Relaxed structures from a DFT study of an O vacancy holding one H in amorphous Ga-Zn oxide (Ga:Zn = 1:5)

They can include metastable forms and reference structures, such as a clean host or a free molecule. Learned potentials proposed many of the starting structures, and made any amorphous part.

A periodic cell (Ga12HO77Zn60, charge -1), relaxed in HSE06:
150
Lattice="12.2873 0 0 0 12.2873 0 0 0 12.2873" pbc="T T T"
Zn 11.359 5.89 0.091
O 7.165 8.643 0.089
Zn 8.411 0.639 0.172
Zn 9.984 3.373 0.159
Zn 11.521 0.85 0.291
Zn 2.359 12.086 0.306
O 0.951 6.301 0.447
O 9.775 7.08 0.372
O 4.994 10.97 0.581
Zn 3.783 9.614 0.675
O 3.681 1.134 0.952
O 4.143 6.017 1.019
O 8.611 2.369 1.087
O 1.649 3.437 1.138
Zn 8.704 5.604 1.123
O 12.231 8.892 1.106
Zn 2.383 5.203 1.28
Zn 9.255 10.312 1.297
O 10.662 11.616 1.331
O 7.717 11.535 1.385
O 10.617 4.719 1.511
Zn 5.493 4.72 1.717
Zn 1.393 7.688 1.691
Zn 10.673 7.95 1.884
O 7.09 5.999 2
Zn 7.185 8.062 1.961
O 2.976 8.622 1.991
Zn 12.15 10.591 2.025
O 1.639 11.421 2.034
Zn 12.209 3.456 2.136
Zn 4.662 12.143 2.05
O 11.791 1.586 2.199
Zn 2.905 2.381 2.197
O 9.013 8.821 2.564
Zn 4.229 7.201 2.674
O 5.584 8.586 2.819
Zn 10.437 0.32 3.042
Zn 8.51 2.618 3.043
O 4.325 3.536 2.955
O 5.911 0.926 3.101
O 2.337 6.207 3.1
Zn 0.841 0.509 3.216
Zn 2.402 10.04 3.221
Ga 7.353 12.046 3.171
Zn 10.604 5.089 3.606
O 11.078 6.989 3.559
O 8.745 0.77 3.716
O 6.966 3.609 3.651
O 3.978 11.131 3.659
O 0.264 4.415 3.798
O 11.795 11.405 3.82
O 2.272 1.598 3.923
Ga 5.553 2.521 3.962
Zn 6.961 5.547 3.963
O 9.984 3.36 4.075
Zn 3.489 4.928 4.124
Zn 0.676 6.379 4.112
Ga 5.222 9.798 4.12
O 5.06 6.059 4.284
Zn 9.411 8.017 4.329
O 6.858 10.661 4.297
O 1.405 9.019 4.495
Zn 1.195 3.055 4.823
O 8.455 6.396 4.789
Zn 3.181 0.178 5.013
Zn 0.333 10.388 5.25
O 4.513 8.871 5.545
Ga 10.395 2.467 5.577
O 4.99 2.105 5.695
O 2.717 4.052 5.672
O 1.28 12.095 5.95
O 0.664 6.614 6.019
Zn 4.932 6.994 5.979
O 9.178 9.021 6.027
Zn 7.631 10.232 6.01
O 12.172 2.347 6.076
Zn 2.272 8.319 6.073
O 10.222 0.656 6.206
O 4.187 11.603 6.523
O 8.878 2.831 6.634
Zn 8.12 6.553 6.641
Ga 11.931 0.23 6.818
Zn 5.656 0.531 6.827
Ga 3.771 2.993 6.814
Zn 1.952 5.427 6.924
Zn 11.346 6.524 6.857
O 7.449 12.034 6.852
O 11.671 10.612 6.952
O 3.239 6.871 7.057
Ga 8.694 1.013 7.207
O 6.331 6.539 7.267
Zn 4.672 9.809 7.272
Ga 10.248 9.573 7.402
Zn 2.406 11.501 7.424
O 9.725 5.8 7.541
O 2.685 1.776 7.649
O 6.647 9.397 7.583
O 2.077 9.558 7.566
Zn 0.839 2.508 7.852
Ga 9.14 4.012 8.047
O 11.204 8.12 8.096
O 4.182 4.042 8.249
O 1.085 4.388 8.283
Zn 5.795 4.98 8.443
O 12.101 0.913 8.568
Zn 0.494 9.247 8.616
O 5.573 1.035 8.692
Zn 6.124 7.841 8.828
Zn 7.517 10.53 8.778
O 9.454 10.475 8.79
O 10.606 3.383 8.867
O 7.583 4.345 8.86
Zn 3.191 7.387 8.946
O 8.568 1.273 9.004
O 4.433 8.913 9.077
Zn 3.728 1.121 9.229
Zn 10.338 6.855 9.342
O 2.63 11.78 9.331
Zn 2.604 4.091 9.618
Ga 6.965 0.798 9.822
Zn 10.439 1.695 9.798
Zn 12.061 4.155 9.854
O 8.601 7.385 9.937
Zn 3.061 9.969 9.943
Zn 0.824 12.219 9.95
O 5.897 6.291 10.066
O 1.52 8.317 10.065
O 12.041 10.518 10.176
Zn 7.729 5.637 10.308
O 3.046 5.92 10.262
O 11.652 5.976 10.441
Ga 10.227 10.906 10.431
O 7.136 11.32 10.419
H 3.73 1.997 10.63
Zn 1.285 6.538 10.811
O 9.991 0.311 11.164
O 11.421 2.731 11.442
Zn 4.657 5.705 11.435
O 6.741 1.49 11.503
Zn 1.27 2.799 11.521
Ga 8.725 8.193 11.565
Zn 0.661 9.422 11.58
O 0.989 0.798 11.673
O 8.542 4.624 11.726
O 9.657 9.743 11.707
O 2.42 10.283 11.755
Zn 4.795 2.011 11.905
Zn 7.249 3.265 12.109
Zn 6.651 10.519 12.125
O 5.423 3.868 12.229

A periodic cell (Ga12HO77Zn60, charge +1), relaxed in r2SCAN:
150
Lattice="12.2873 0 0 0 12.2873 0 0 0 12.2873" pbc="T T T"
Zn 11.346 5.591 0.105
Zn 8.31 0.66 0.196
H 4.403 0.89 0.23
Zn 0.799 2.522 0.214
O 7.206 8.564 0.171
Zn 2.099 12.018 0.237
O 9.775 6.947 0.321
O 0.912 6.132 0.514
Zn 3.627 9.632 0.469
Zn 11.123 0.711 0.557
O 4.981 10.842 0.592
O 2.438 3.366 0.73
O 3.651 0.91 0.845
O 4.029 6.015 1.001
O 12.186 8.889 0.997
O 9.418 1.964 1.108
Zn 8.578 5.532 1.111
Zn 9.189 10.252 1.352
O 7.673 11.509 1.394
Zn 5.465 4.734 1.517
Zn 1.354 7.677 1.473
Zn 2.197 5.083 1.641
O 10.315 4.733 1.701
O 10.598 11.497 1.66
Zn 10.694 7.828 1.796
O 12.244 1.708 1.942
O 2.869 8.665 1.856
Zn 7.16 7.951 2.029
Zn 12.206 10.516 2.041
O 1.684 11.366 2.033
O 7.002 5.909 2.062
Zn 4.632 11.913 2.098
Zn 3.151 2.363 2.232
Zn 11.591 3.41 2.493
Zn 4.104 7.249 2.495
O 9.014 8.708 2.552
Zn 8.79 2.462 2.908
O 4.554 3.548 2.913
O 5.559 8.33 2.982
O 5.841 0.818 3.083
Zn 0.917 0.517 3.187
O 0.839 4.324 3.199
Zn 2.393 9.963 3.244
Ga 7.301 11.965 3.2
O 2.55 6.293 3.298
O 11.172 7.013 3.53
O 7.296 3.408 3.649
Zn 10.334 12.127 3.555
Zn 10.095 5.342 3.672
O 4.018 10.978 3.704
O 8.718 0.666 3.772
O 2.449 1.526 3.858
Ga 5.761 2.489 3.904
O 11.985 11.375 3.9
O 10.243 3.382 4.024
Zn 7.042 5.346 4.002
Zn 0.698 6.213 4.031
Zn 3.704 4.964 4.169
Ga 5.242 9.638 4.194
O 6.903 10.474 4.24
Zn 9.501 8.059 4.308
Zn 1.333 3.108 4.64
O 1.516 9.019 4.644
O 8.66 6.263 4.715
O 5.355 5.616 4.829
Zn 3.557 0.277 4.906
Zn 0.565 10.446 5.403
O 5.009 2.01 5.573
O 2.74 4.072 5.634
Ga 10.544 2.664 5.668
O 4.55 8.8 5.691
O 0.467 6.106 5.931
O 0.014 2.81 6.043
O 10.313 0.804 6.112
Zn 4.929 6.895 6.143
O 9.024 8.821 6.092
Zn 7.56 10.282 6.056
O 1.16 12.25 6.09
Zn 2.502 8.473 6.175
O 7.391 12.217 6.415
O 4.202 11.65 6.516
Zn 8.211 6.766 6.561
Ga 3.877 3.023 6.653
O 8.961 2.953 6.663
Ga 11.816 0.095 6.932
Zn 11.245 6.33 6.862
O 11.537 10.539 6.887
Zn 5.653 0.57 6.951
Ga 8.646 1.077 6.97
Zn 1.898 5.344 6.965
O 3.123 6.879 7.14
Zn 4.644 9.916 7.339
O 6.493 6.684 7.357
Ga 10.191 9.431 7.4
Zn 2.481 11.915 7.465
O 2.808 1.839 7.596
O 6.614 9.559 7.627
Zn 0.939 2.445 7.716
O 9.61 5.768 7.665
O 2.118 9.811 7.662
O 4.355 4.165 7.989
O 11.248 8.027 7.998
Ga 9.038 4.02 8.196
Zn 5.892 5.121 8.406
O 1.206 4.212 8.547
O 12.016 0.978 8.566
Zn 0.503 9.209 8.552
O 5.487 1.032 8.812
O 8.517 1.04 8.794
O 9.455 10.347 8.816
Zn 6.079 7.945 8.854
Zn 3.111 7.433 9.025
Zn 7.562 10.292 9.022
O 7.47 4.21 9.131
O 4.386 8.959 9.103
O 10.369 3.344 9.222
Zn 3.668 1.514 9.433
Zn 2.994 4.065 9.409
Zn 10.352 6.925 9.375
O 2.615 12.088 9.419
Zn 10.275 1.482 9.608
Zn 2.987 10.173 9.723
Ga 6.965 0.684 9.81
Zn 11.977 4.214 9.807
O 8.605 7.505 9.924
O 1.463 8.223 10.017
Zn 0.749 12.275 9.976
O 5.88 6.403 10.075
O 12.049 10.5 10.066
O 2.996 5.855 10.241
Zn 7.732 5.824 10.361
O 11.652 6.052 10.415
Ga 10.258 10.856 10.431
O 7.159 11.256 10.532
Zn 1.248 6.463 10.853
O 10.037 0.284 11.126
Zn 6.907 3.424 11.089
O 7.05 1.581 11.383
Zn 4.582 5.91 11.434
Zn 3.677 3.025 11.523
Zn 0.599 9.352 11.465
Ga 8.784 8.178 11.628
O 2.312 10.321 11.571
O 11.711 3.617 11.706
O 8.383 4.561 11.714
O 0.628 0.72 11.756
O 9.696 9.75 11.768
O 5.301 4.016 11.957
Zn 9.857 3.384 12.198
Zn 6.662 10.416 12.207

A periodic cell (Ga12HO77Zn60, charge +1), relaxed in HSE06:
150
Lattice="12.2873 0 0 0 12.2873 0 0 0 12.2873" pbc="T T T"
Zn 11.364 5.618 0.095
H 4.388 0.407 0.173
Zn 8.295 0.688 0.209
Zn 0.778 2.542 0.189
O 7.216 8.639 0.163
Zn 2.097 12.062 0.209
O 9.789 6.975 0.322
Zn 11.111 0.711 0.533
O 0.92 6.163 0.518
Zn 3.676 9.697 0.544
O 3.71 0.999 0.568
O 4.95 11.026 0.6
O 2.429 3.321 0.761
O 4.067 6.003 1.03
O 9.389 1.977 1.136
Zn 8.585 5.565 1.084
O 12.25 8.852 1.086
Zn 9.182 10.264 1.345
O 7.679 11.529 1.407
Zn 5.48 4.706 1.524
Zn 2.259 5.099 1.524
O 10.607 11.495 1.647
O 10.301 4.746 1.715
Zn 1.399 7.617 1.664
Zn 10.705 7.828 1.822
O 12.204 1.727 1.907
O 2.941 8.657 1.867
O 7.003 5.958 2.011
Zn 7.16 7.995 2.013
Zn 12.213 10.521 2.044
O 1.696 11.387 2.009
Zn 4.579 12.037 2.169
Zn 3.085 2.399 2.298
Zn 11.581 3.425 2.511
Zn 4.173 7.22 2.563
O 9.028 8.725 2.555
Zn 8.755 2.498 2.939
O 4.517 3.552 2.945
O 5.551 8.486 2.882
Zn 0.883 0.537 3.113
O 5.86 0.877 3.074
O 2.421 6.331 3.197
Zn 2.406 9.952 3.209
Ga 7.293 11.996 3.204
O 0.85 4.248 3.252
Zn 10.321 12.153 3.512
O 7.246 3.484 3.622
O 11.133 6.984 3.567
Zn 10.021 5.337 3.686
O 3.976 11.024 3.722
O 8.708 0.693 3.773
O 2.41 1.499 3.87
Ga 5.744 2.518 3.935
Zn 6.956 5.424 3.949
O 11.979 11.412 3.888
O 10.237 3.39 4.049
Zn 3.585 4.972 4.126
Zn 0.634 6.102 4.056
Ga 5.229 9.695 4.179
Zn 9.477 8.053 4.311
O 6.886 10.525 4.254
O 5.186 5.947 4.484
O 1.525 9.028 4.625
Zn 1.325 3.072 4.708
O 8.585 6.278 4.707
Zn 3.229 0.127 5.019
Zn 0.501 10.399 5.361
O 2.76 4.068 5.638
O 5.138 2.149 5.654
Ga 10.545 2.649 5.674
O 4.554 8.85 5.674
O 0.436 5.963 5.954
O 1.256 12.173 6.049
O 10.318 0.793 6.089
O 0.018 2.651 6.072
Zn 4.896 6.92 6.09
O 9.047 8.835 6.096
Zn 7.568 10.279 6.058
Zn 2.517 8.516 6.173
O 7.4 12.202 6.43
O 4.196 11.643 6.543
Zn 8.197 6.752 6.572
O 8.97 2.938 6.665
Ga 3.887 3.028 6.685
Ga 11.879 0.141 6.848
O 11.524 10.591 6.838
Zn 5.645 0.599 6.884
Zn 11.256 6.366 6.889
Ga 8.66 1.058 6.959
Zn 1.922 5.325 7.008
O 3.113 6.889 7.114
O 6.438 6.628 7.291
Zn 4.708 9.922 7.346
Ga 10.217 9.467 7.387
Zn 2.479 11.805 7.531
O 2.82 1.808 7.566
O 6.658 9.514 7.644
O 9.601 5.777 7.665
O 2.082 9.773 7.678
Zn 0.97 2.443 7.774
O 4.31 4.191 8.013
O 11.257 8.052 7.993
Ga 9.052 4.016 8.187
Zn 5.883 5.089 8.422
O 12.058 0.933 8.529
O 1.233 4.193 8.589
Zn 0.51 9.18 8.623
O 5.519 1.021 8.774
O 8.548 1.009 8.775
Zn 6.067 7.902 8.821
O 9.495 10.331 8.836
Zn 3.134 7.397 9.016
Zn 7.606 10.268 9.038
O 7.49 4.214 9.118
O 4.393 8.942 9.079
O 10.407 3.326 9.164
Zn 3.7 1.454 9.392
Zn 10.353 6.952 9.38
O 2.627 12.036 9.449
Zn 3.015 4 9.517
Zn 10.301 1.465 9.567
Ga 6.985 0.674 9.777
Zn 11.966 4.237 9.808
Zn 2.993 10.109 9.778
O 8.613 7.515 9.947
Zn 0.755 12.249 9.973
O 5.888 6.383 10.066
O 1.52 8.238 10.06
O 12.079 10.467 10.118
O 3.007 5.843 10.251
Zn 7.741 5.825 10.345
O 11.674 6.081 10.394
Ga 10.294 10.852 10.446
O 7.113 11.249 10.51
Zn 1.277 6.478 10.88
O 10.061 0.285 11.104
Zn 6.919 3.426 11.102
O 7.104 1.586 11.33
Zn 4.584 5.841 11.437
Zn 0.656 9.336 11.546
Zn 3.761 2.783 11.633
Ga 8.787 8.204 11.639
O 2.349 10.326 11.62
O 0.617 0.742 11.731
O 11.69 3.652 11.712
O 8.393 4.573 11.705
O 9.725 9.754 11.777
O 5.309 3.981 11.975
Zn 6.627 10.483 12.227
Zn 9.852 3.403 12.255

A periodic cell (Ga12HO77Zn60, charge +1), relaxed in r2SCAN:
150
Lattice="12.2873 0 0 0 12.2873 0 0 0 12.2873" pbc="T T T"
Zn 11.377 5.618 0.107
O 7.221 8.555 0.139
Zn 8.33 0.664 0.221
Zn 0.78 2.568 0.212
O 9.803 6.953 0.32
O 4.961 10.928 0.333
Zn 2.137 12.171 0.348
O 0.908 6.253 0.541
Zn 11.137 0.705 0.603
Zn 3.615 9.747 0.582
O 2.384 3.469 0.687
O 3.591 1.135 0.757
O 4.067 6.042 0.975
O 9.43 1.97 1.129
Zn 8.591 5.544 1.093
O 12.155 8.929 1.066
Zn 9.185 10.273 1.366
O 7.635 11.511 1.386
Zn 5.467 4.728 1.504
Zn 2.252 5.168 1.554
Zn 1.319 7.751 1.627
O 10.322 4.738 1.707
O 10.569 11.525 1.73
Zn 4.771 12.212 1.71
Zn 10.685 7.829 1.82
O 2.895 8.693 1.885
O 12.263 1.728 1.957
O 7.01 5.911 2.035
Zn 7.182 7.943 1.996
O 1.618 11.412 2.074
Zn 3.047 2.371 2.202
Zn 12.171 10.528 2.159
Zn 11.604 3.423 2.512
Zn 4.122 7.264 2.472
O 9.009 8.715 2.553
Zn 8.801 2.458 2.931
O 4.506 3.559 2.884
O 5.592 8.328 2.941
O 5.838 0.853 3.057
Zn 2.443 10.064 3.24
Ga 7.28 11.97 3.2
Zn 0.893 0.533 3.264
O 0.824 4.323 3.277
O 2.537 6.309 3.26
O 4.121 11.046 3.462
O 7.293 3.434 3.604
O 11.153 7 3.554
Zn 10.066 5.335 3.669
Zn 10.318 12.131 3.655
O 8.688 0.67 3.794
O 2.442 1.553 3.891
Ga 5.748 2.539 3.853
O 10.249 3.384 4.04
Zn 7.031 5.366 3.972
Zn 0.674 6.176 4.029
O 11.97 11.388 3.997
Zn 3.664 4.956 4.135
Ga 5.229 9.677 4.093
O 6.9 10.483 4.236
Zn 9.479 8.061 4.311
O 1.456 9.029 4.492
Zn 3.755 0.293 4.683
Zn 1.336 3.077 4.678
O 8.637 6.266 4.705
O 5.335 5.579 4.793
O 5.033 2.002 5.533
Zn 0.683 10.452 5.495
O 4.486 8.795 5.555
Ga 10.575 2.71 5.698
O 2.759 4.068 5.664
O 0.558 6.276 5.959
Zn 4.96 6.941 6.031
Zn 2.374 8.261 5.981
O 1.111 0.056 6.117
O 10.335 0.841 6.095
O 0.027 2.931 6.126
O 9 8.804 6.105
Zn 7.511 10.238 6.051
O 4.217 11.645 6.38
O 7.434 12.177 6.444
Ga 3.879 2.98 6.623
Zn 8.216 6.755 6.562
O 8.96 2.97 6.65
Zn 11.276 6.38 6.837
Zn 5.677 0.504 6.89
Ga 8.664 1.089 6.945
O 11.525 10.546 6.92
Ga 11.785 0.091 6.96
Zn 1.865 5.289 6.981
O 3.156 6.801 7.061
Zn 4.407 9.853 7.233
O 6.467 6.66 7.306
O 2.03 9.759 7.311
Zn 2.547 12.004 7.335
Ga 10.175 9.429 7.403
O 9.646 5.779 7.628
O 6.482 9.546 7.583
O 2.879 1.782 7.66
Zn 0.984 2.402 7.756
O 11.264 8.047 7.992
O 4.445 3.913 8.127
Ga 9.057 4.037 8.18
Zn 5.885 5.105 8.357
Zn 0.537 9.274 8.464
O 12.03 0.978 8.592
O 1.247 4.188 8.581
O 5.589 0.969 8.769
O 8.596 1.051 8.769
Zn 5.996 7.939 8.782
O 9.386 10.32 8.799
Zn 3.082 7.363 8.912
Zn 7.475 10.262 8.948
O 4.284 8.937 9.024
O 7.486 4.229 9.102
O 10.411 3.373 9.184
Zn 4.159 2.098 9.303
O 2.477 11.769 9.325
Zn 10.385 6.944 9.367
Zn 10.302 1.53 9.644
Zn 2.918 4.118 9.62
H 3.106 0.066 9.775
Ga 7.077 0.665 9.796
Zn 11.984 4.267 9.811
O 8.639 7.495 9.92
O 5.859 6.402 10.017
O 1.52 8.362 9.982
Zn 2.944 9.9 9.99
Zn 0.622 12.237 10.039
O 11.976 10.478 10.052
Zn 7.72 5.838 10.324
O 2.971 5.932 10.259
O 11.719 6.115 10.403
Ga 10.166 10.865 10.408
O 7.279 11.236 10.5
Zn 1.264 6.633 10.913
O 10.054 0.292 11.133
Zn 6.927 3.439 11.113
O 7.154 1.599 11.336
Zn 4.602 5.873 11.412
Zn 0.493 9.462 11.545
Ga 8.814 8.178 11.618
Zn 3.788 2.694 11.73
O 11.693 3.669 11.703
O 8.401 4.588 11.691
O 2.214 10.405 11.707
O 0.62 0.762 11.756
O 9.717 9.756 11.787
O 5.309 3.999 11.955
Zn 9.854 3.401 12.234
Zn 6.677 10.392 12.155

A periodic cell (Ga12HO77Zn60, charge +1), relaxed in HSE06:
150
Lattice="12.2873 0 0 0 12.2873 0 0 0 12.2873" pbc="T T T"
Zn 11.385 5.612 0.096
O 7.229 8.569 0.134
Zn 8.315 0.672 0.235
Zn 0.773 2.566 0.207
O 9.811 6.954 0.309
Zn 2.156 12.143 0.309
O 4.964 10.885 0.423
O 0.908 6.257 0.516
Zn 3.594 9.703 0.511
Zn 11.133 0.704 0.577
O 2.381 3.457 0.68
O 3.581 1.122 0.769
O 4.102 6.064 0.979
Zn 8.597 5.557 1.079
O 12.194 8.896 1.087
O 9.4 1.97 1.157
Zn 9.166 10.261 1.347
Zn 2.301 5.193 1.444
O 7.642 11.513 1.392
Zn 5.474 4.729 1.512
O 10.311 4.735 1.716
Zn 1.336 7.694 1.71
O 10.566 11.507 1.682
Zn 10.689 7.827 1.814
Zn 4.733 12.194 1.752
O 12.235 1.729 1.935
O 2.904 8.694 1.877
O 7.016 5.928 2.014
Zn 7.162 7.961 1.989
O 1.627 11.393 2.04
Zn 12.175 10.534 2.108
Zn 3.035 2.37 2.203
Zn 11.588 3.414 2.533
Zn 4.13 7.271 2.502
O 9.014 8.712 2.542
O 4.483 3.564 2.886
O 5.587 8.374 2.942
O 5.853 0.872 3.036
Zn 8.762 2.477 2.962
Zn 0.908 0.539 3.191
O 2.441 6.325 3.171
Zn 2.464 10.059 3.215
Ga 7.275 11.983 3.192
O 0.814 4.259 3.318
O 4.117 11.07 3.506
O 7.249 3.466 3.619
O 11.134 6.984 3.552
Zn 10.302 12.16 3.559
Zn 10.034 5.326 3.675
O 8.678 0.68 3.795
Ga 5.723 2.536 3.841
O 2.433 1.538 3.896
O 11.953 11.43 3.934
Zn 6.975 5.404 3.953
Zn 0.633 6.094 4.043
O 10.231 3.377 4.06
Zn 3.58 4.96 4.087
Ga 5.235 9.703 4.105
O 6.902 10.508 4.238
Zn 9.474 8.045 4.296
O 5.223 5.771 4.601
O 1.532 9.111 4.586
Zn 3.711 0.282 4.737
Zn 1.33 3.041 4.718
O 8.601 6.266 4.697
Zn 0.579 10.5 5.404
O 5.025 2.021 5.528
O 4.524 8.848 5.6
Ga 10.568 2.679 5.702
O 2.76 4.088 5.657
O 0.487 6.164 5.953
Zn 4.916 6.949 6.032
Zn 7.548 10.246 6.035
O 1.123 0.011 6.128
O 10.336 0.819 6.117
O 0.014 2.855 6.14
Zn 2.471 8.459 6.105
O 9.026 8.811 6.088
O 4.239 11.651 6.429
O 7.441 12.173 6.454
Ga 3.861 2.987 6.612
Zn 8.196 6.74 6.554
O 8.958 2.947 6.654
Zn 5.693 0.546 6.874
Zn 11.244 6.371 6.853
O 11.539 10.538 6.912
Ga 11.801 0.092 6.967
Ga 8.674 1.071 6.956
Zn 1.865 5.322 6.976
O 3.129 6.851 7.077
O 6.435 6.621 7.273
Zn 4.591 9.893 7.29
Ga 10.184 9.432 7.39
Zn 2.548 11.96 7.366
O 2.871 1.789 7.629
O 9.608 5.771 7.635
O 6.582 9.508 7.596
O 2.113 9.802 7.577
Zn 0.986 2.406 7.777
O 11.248 8.042 7.989
O 4.437 3.919 8.101
Ga 9.054 4.02 8.173
Zn 5.895 5.078 8.373
Zn 0.489 9.259 8.511
O 12.037 0.962 8.597
O 1.244 4.193 8.585
O 5.614 0.99 8.753
O 8.598 1.028 8.772
Zn 6.037 7.897 8.784
O 9.436 10.324 8.805
Zn 3.122 7.38 8.945
Zn 7.538 10.266 8.966
O 7.495 4.207 9.105
O 4.365 8.925 9.051
O 10.414 3.356 9.156
Zn 4.158 2.085 9.27
Zn 10.373 6.944 9.37
O 2.496 11.872 9.367
Zn 10.305 1.515 9.624
Zn 2.924 4.122 9.597
Ga 7.075 0.666 9.795
Zn 11.965 4.257 9.808
Zn 2.876 9.928 9.803
H 3.118 0.124 9.866
O 8.631 7.492 9.929
O 5.883 6.366 10.015
O 1.51 8.327 9.998
Zn 0.631 12.236 10.049
O 11.998 10.47 10.083
Zn 7.743 5.815 10.32
O 2.993 5.923 10.264
O 11.708 6.101 10.385
Ga 10.201 10.859 10.424
O 7.238 11.24 10.493
Zn 1.263 6.601 10.894
O 10.061 0.288 11.125
Zn 6.93 3.43 11.135
O 7.153 1.593 11.333
Zn 4.619 5.854 11.411
Ga 8.812 8.175 11.622
Zn 0.558 9.423 11.557
O 2.254 10.399 11.625
Zn 3.803 2.671 11.745
O 11.677 3.663 11.704
O 8.405 4.578 11.695
O 0.626 0.759 11.761
O 9.714 9.746 11.776
O 5.311 3.989 11.971
Zn 6.656 10.405 12.152
Zn 9.852 3.4 12.281

A periodic cell (Ga12HO77Zn60, charge +1), relaxed in r2SCAN:
150
Lattice="12.2873 0 0 0 12.2873 0 0 0 12.2873" pbc="T T T"
Zn 8.238 0.591 0.117
Zn 0.809 2.492 0.121
Zn 9.985 3.346 0.058
Zn 11.388 5.636 0.053
O 7.25 8.57 0.116
H 2.989 3.672 0.162
Zn 2.328 12.088 0.235
O 9.848 6.988 0.303
Zn 11.347 0.492 0.393
O 4.982 10.928 0.375
O 0.934 6.194 0.53
Zn 3.744 9.622 0.608
O 3.697 1.126 0.771
O 2.304 3.514 0.832
O 8.715 2.28 0.99
O 12.181 8.924 1
Zn 8.65 5.599 1.083
O 4.037 6.017 1.072
Zn 9.214 10.24 1.316
Zn 1.393 7.773 1.433
O 7.677 11.474 1.373
O 10.592 11.539 1.622
O 10.385 4.743 1.671
Zn 5.444 4.784 1.688
O 12.156 1.729 1.809
Zn 2.161 5.235 1.8
Zn 10.733 7.832 1.822
Zn 4.757 12.128 1.833
O 2.925 8.647 1.924
O 7.07 5.941 2.038
Zn 7.189 7.981 1.988
O 1.658 11.416 1.983
Zn 12.207 10.52 2.07
Zn 3.204 2.304 2.223
Zn 11.65 3.433 2.51
O 9.051 8.718 2.549
Zn 4.182 7.229 2.657
O 5.567 8.528 2.788
Zn 8.68 2.529 2.945
O 5.933 0.895 2.997
O 4.496 3.549 3.006
Zn 0.889 0.559 3.103
Zn 2.441 10.057 3.209
Ga 7.332 11.981 3.17
O 0.835 4.369 3.278
O 2.572 6.326 3.426
O 4.082 11.11 3.517
Zn 10.352 12.171 3.545
O 11.185 7.006 3.571
O 8.74 0.712 3.722
Zn 10.106 5.335 3.668
O 2.38 1.557 3.849
O 7.235 3.482 3.786
Ga 5.739 2.484 3.938
O 11.991 11.409 3.88
O 10.246 3.361 3.974
Zn 7.053 5.423 4.001
Zn 0.72 6.302 4.105
Ga 5.244 9.744 4.099
Zn 3.689 4.941 4.278
Zn 9.503 8.065 4.315
O 6.925 10.534 4.254
O 5.283 5.973 4.467
O 1.51 9.022 4.52
Zn 1.364 3.115 4.683
O 8.679 6.265 4.707
Zn 3.502 0.254 4.84
Zn 0.608 10.421 5.388
O 4.992 1.938 5.575
Ga 10.573 2.666 5.635
O 4.542 8.838 5.557
O 2.792 4.016 5.715
O 0.701 6.307 6.04
O 10.342 0.823 6.108
O 0.022 2.892 6.074
Zn 4.998 6.976 6.062
Zn 2.425 8.294 6.054
O 9.041 8.792 6.116
Zn 7.572 10.239 6.057
O 1.177 12.243 6.064
O 4.191 11.577 6.41
O 7.48 12.17 6.485
O 8.979 2.963 6.583
Zn 8.274 6.773 6.585
Ga 3.889 2.909 6.733
O 11.508 10.547 6.792
Ga 11.835 0.076 6.905
Zn 5.675 0.436 6.852
Zn 11.397 6.413 6.862
Ga 8.679 1.112 6.989
Zn 2.02 5.29 7.082
O 3.256 6.838 7.128
O 6.503 6.66 7.285
Zn 4.566 9.819 7.279
Ga 10.218 9.445 7.41
O 2.066 9.702 7.437
Zn 2.486 11.752 7.412
O 2.798 1.728 7.627
O 9.753 5.811 7.57
O 6.593 9.539 7.629
Zn 0.949 2.417 7.738
O 4.4 4.059 8.047
O 11.293 8.073 8.045
Ga 9.154 4.062 8.085
Zn 5.94 5.058 8.35
O 12.05 0.92 8.563
O 1.364 4.13 8.625
Zn 0.611 9.146 8.553
O 5.509 0.866 8.716
O 8.541 1.167 8.825
Zn 6.126 7.887 8.843
O 9.442 10.399 8.778
O 7.602 4.305 8.933
O 10.539 3.346 9.019
Zn 3.234 7.299 9.039
Zn 7.52 10.387 8.967
O 4.403 8.905 9.073
Zn 3.699 1.32 9.392
Zn 10.38 6.897 9.355
O 2.663 11.88 9.359
Zn 10.342 1.539 9.586
Zn 3.157 3.872 9.594
Ga 6.97 0.763 9.771
Zn 12.053 4.242 9.763
O 8.622 7.425 9.901
Zn 3.112 10.053 9.919
Zn 0.826 12.188 9.913
O 1.605 8.246 10.04
O 5.877 6.331 10.065
O 12.046 10.482 10.067
O 3.061 5.741 10.301
Zn 7.722 5.688 10.315
O 11.745 6.074 10.379
Ga 10.24 10.875 10.394
O 7.347 11.35 10.538
Zn 1.345 6.472 10.871
O 10.052 0.336 11.136
O 6.689 1.526 11.416
Zn 4.654 5.778 11.504
Zn 0.638 9.401 11.476
Zn 4.588 2.168 11.562
Ga 8.82 8.163 11.567
O 0.767 0.697 11.68
O 11.727 3.611 11.658
O 8.519 4.597 11.696
O 9.712 9.756 11.73
O 2.361 10.304 11.694
Zn 7.189 3.277 12.01
Zn 6.682 10.399 12.129
O 5.367 3.897 12.204
